Relaxed surfaces of W3Ta4Nb2 (I4/mmm)

Miller indices refer to the conventional cell with roughly a = 3.2 Å, c = 29.3 Å. A slab's termination, or an adsorbate's site, needn't be the most stable one. Unless it was free, the lattice is the bulk crystal's, which may come from another functional.

A (001) slab with H added as an adsorbate (HNb8Ta16W12), relaxed in RPBE with the first 20 atoms held:
37
Lattice="6.5473 0 0 0 6.5473 0 0 0 28.0565" pbc="T T F"
Nb 0 0 6.295
Nb 3.274 0 6.295
Nb 0 3.274 6.295
Nb 3.274 3.274 6.295
Ta 1.637 1.637 7.916
Ta 4.911 1.637 7.916
Ta 1.637 4.911 7.916
Ta 4.911 4.911 7.916
W 0 0 9.503
W 3.274 0 9.503
W 0 3.274 9.503
W 3.274 3.274 9.503
Ta 1.637 1.637 11.169
Ta 4.911 1.637 11.169
Ta 1.637 4.911 11.169
Ta 4.911 4.911 11.169
W 0 0 12.778
W 3.274 0 12.778
W 0 3.274 12.778
W 3.274 3.274 12.778
Ta 1.637 1.637 14.396
Ta 4.911 1.635 14.396
Ta 1.637 4.91 14.395
Ta 4.911 4.914 14.395
W 0.008 0.001 16.061
W 3.266 0.001 16.061
W 3.281 3.275 16.055
W 6.54 3.275 16.055
Ta 1.637 1.644 17.64
Ta 4.911 1.625 17.642
Ta 1.637 4.906 17.639
Ta 4.911 4.929 17.645
Nb 3.378 3.276 19.231
Nb 6.443 3.276 19.231
Nb 0.141 0.003 19.359
Nb 3.133 0.003 19.359
H 1.637 0.01 20.64

A (001) slab with H added as an adsorbate (HNb8Ta16W12), relaxed in RPBE with the first 20 atoms held:
37
Lattice="6.5473 0 0 0 6.5473 0 0 0 28.0565" pbc="T T F"
Nb 0 0 6.295
Nb 3.274 0 6.295
Nb 0 3.274 6.295
Nb 3.274 3.274 6.295
Ta 1.637 1.637 7.916
Ta 4.911 1.637 7.916
Ta 1.637 4.911 7.916
Ta 4.911 4.911 7.916
W 0 0 9.503
W 3.274 0 9.503
W 0 3.274 9.503
W 3.274 3.274 9.503
Ta 1.637 1.637 11.169
Ta 4.911 1.637 11.169
Ta 1.637 4.911 11.169
Ta 4.911 4.911 11.169
W 0 0 12.778
W 3.274 0 12.778
W 0 3.274 12.778
W 3.274 3.274 12.778
Ta 1.635 1.637 14.408
Ta 4.908 1.637 14.386
Ta 1.636 4.911 14.406
Ta 4.908 4.911 14.388
W 0.033 0 16.058
W 3.241 0.004 16.061
W 0.033 3.274 16.058
W 3.241 3.27 16.061
Ta 4.92 1.637 17.566
Ta 4.917 4.911 17.563
Ta 1.636 1.637 17.727
Ta 1.642 4.911 17.723
Nb 3.49 3.274 19.321
Nb 6.315 3.284 19.302
Nb 3.49 6.547 19.321
Nb 6.315 6.537 19.302
H 2.281 1.637 19.695

A (001) slab with H added as an adsorbate (HNb8Ta16W12), relaxed in RPBE with the first 20 atoms held:
37
Lattice="6.5473 0 0 0 6.5473 0 0 0 28.0565" pbc="T T F"
Nb 0 0 6.295
Nb 3.274 0 6.295
Nb 0 3.274 6.295
Nb 3.274 3.274 6.295
Ta 1.637 1.637 7.916
Ta 4.911 1.637 7.916
Ta 1.637 4.911 7.916
Ta 4.911 4.911 7.916
W 0 0 9.503
W 3.274 0 9.503
W 0 3.274 9.503
W 3.274 3.274 9.503
Ta 1.637 1.637 11.169
Ta 4.911 1.637 11.169
Ta 1.637 4.911 11.169
Ta 4.911 4.911 11.169
W 0 0 12.778
W 3.274 0 12.778
W 0 3.274 12.778
W 3.274 3.274 12.778
Ta 1.637 1.637 14.4
Ta 4.911 1.637 14.396
Ta 1.637 4.911 14.396
Ta 4.911 4.911 14.389
W 0.015 0.015 16.06
W 3.258 0.015 16.06
W 0.015 3.258 16.06
W 3.258 3.258 16.06
Ta 4.911 4.911 17.576
Ta 1.637 1.637 17.698
Ta 4.911 1.637 17.662
Ta 1.637 4.911 17.662
Nb 3.377 3.377 19.302
Nb 6.444 3.377 19.302
Nb 3.377 6.444 19.302
Nb 6.444 6.444 19.302
H 1.637 1.637 19.724
